Relaxed crystal structures

Hf2AuC (P63/mmc), relaxed in r2SCAN:
{"group": "P6_3/mmc", "cell": {"a": 3.281, "c": 14.05}, "sites": [["Hf", "4f", "1/3", "2/3", 0.5912], ["Au", "2c", "1/3", "2/3", 0.25], ["C", "2a", 0, 0, 0]]}

LiAuAl2 (Fm-3m), relaxed in r2SCAN:
{"group": "Fm-3m", "cell": {"a": 6.199}, "sites": [["Au", "4a", 0, 0, 0], ["Li", "4b", 0.5, 0.5, 0.5], ["Al", "8c", 0.25, 0.25, 0.25]]}

AgAuZn2 (Fm-3m), relaxed in r2SCAN:
{"group": "Fm-3m", "cell": {"a": 6.283}, "sites": [["Au", "4a", 0, 0, 0], ["Ag", "4b", 0.5, 0.5, 0.5], ["Zn", "8c", 0.25, 0.25, 0.25]]}

CuAuBe2 (Fm-3m), relaxed in r2SCAN:
{"group": "Fm-3m", "cell": {"a": 5.634}, "sites": [["Au", "4a", 0, 0, 0], ["Cu", "4b", 0.5, 0.5, 0.5], ["Be", "8c", 0.25, 0.25, 0.25]]}

LiAuGa2 (Fm-3m), relaxed in r2SCAN:
{"group": "Fm-3m", "cell": {"a": 6.315}, "sites": [["Au", "4a", 0, 0, 0], ["Li", "4b", 0.5, 0.5, 0.5], ["Ga", "8c", 0.25, 0.25, 0.25]]}

AuCd2Zn (Fm-3m), relaxed in r2SCAN:
{"group": "Fm-3m", "cell": {"a": 6.656}, "sites": [["Au", "4a", 0, 0, 0], ["Zn", "4b", 0.5, 0.5, 0.5], ["Cd", "8c", 0.25, 0.25, 0.25]]}

AuHgCd2 (I4/mmm), relaxed in r2SCAN:
{"group": "I4/mmm", "cell": {"a": 5.311, "c": 5.877}, "sites": [["Au", "2a", 0, 0, 0], ["Hg", "2b", 0, 0, 0.5], ["Cd", "4d", 0, 0.5, 0.25]]}

PdAuAl2 (Fm-3m), relaxed in r2SCAN:
{"group": "Fm-3m", "cell": {"a": 6.218}, "sites": [["Au", "4a", 0, 0, 0], ["Pd", "4b", 0.5, 0.5, 0.5], ["Al", "8c", 0.25, 0.25, 0.25]]}

MgAuZn2 (F-43m), relaxed in r2SCAN:
{"group": "F-43m", "cell": {"a": 6.34}, "sites": [["Au", "4a", 0, 0, 0], ["Zn", "4b", 0.5, 0.5, 0.5], ["Mg", "4c", 0.25, 0.25, 0.25], ["Zn", "4d", 0.75, 0.75, 0.75]]}

LiAuAl2 (F-43m), relaxed in r2SCAN:
{"group": "F-43m", "cell": {"a": 6.262}, "sites": [["Au", "4a", 0, 0, 0], ["Al", "4b", 0.5, 0.5, 0.5], ["Li", "4c", 0.25, 0.25, 0.25], ["Al", "4d", 0.75, 0.75, 0.75]]}

Ag2AuGe (Pmm2), relaxed in r2SCAN:
{"group": "Pmm2", "cell": {"a": 2.905, "b": 4.725, "c": 5.115}, "sites": [["Ge", "1a", 0, 0, 0], ["Ag", "1b", 0, 0.5, 0.675], ["Ag", "1c", 0.5, 0, 0.5027], ["Au", "1d", 0.5, 0.5, 0.1751]]}

LiAuZn2 (Fm-3m), relaxed in r2SCAN:
{"group": "Fm-3m", "cell": {"a": 6.15}, "sites": [["Au", "4a", 0, 0, 0], ["Li", "4b", 0.5, 0.5, 0.5], ["Zn", "8c", 0.25, 0.25, 0.25]]}
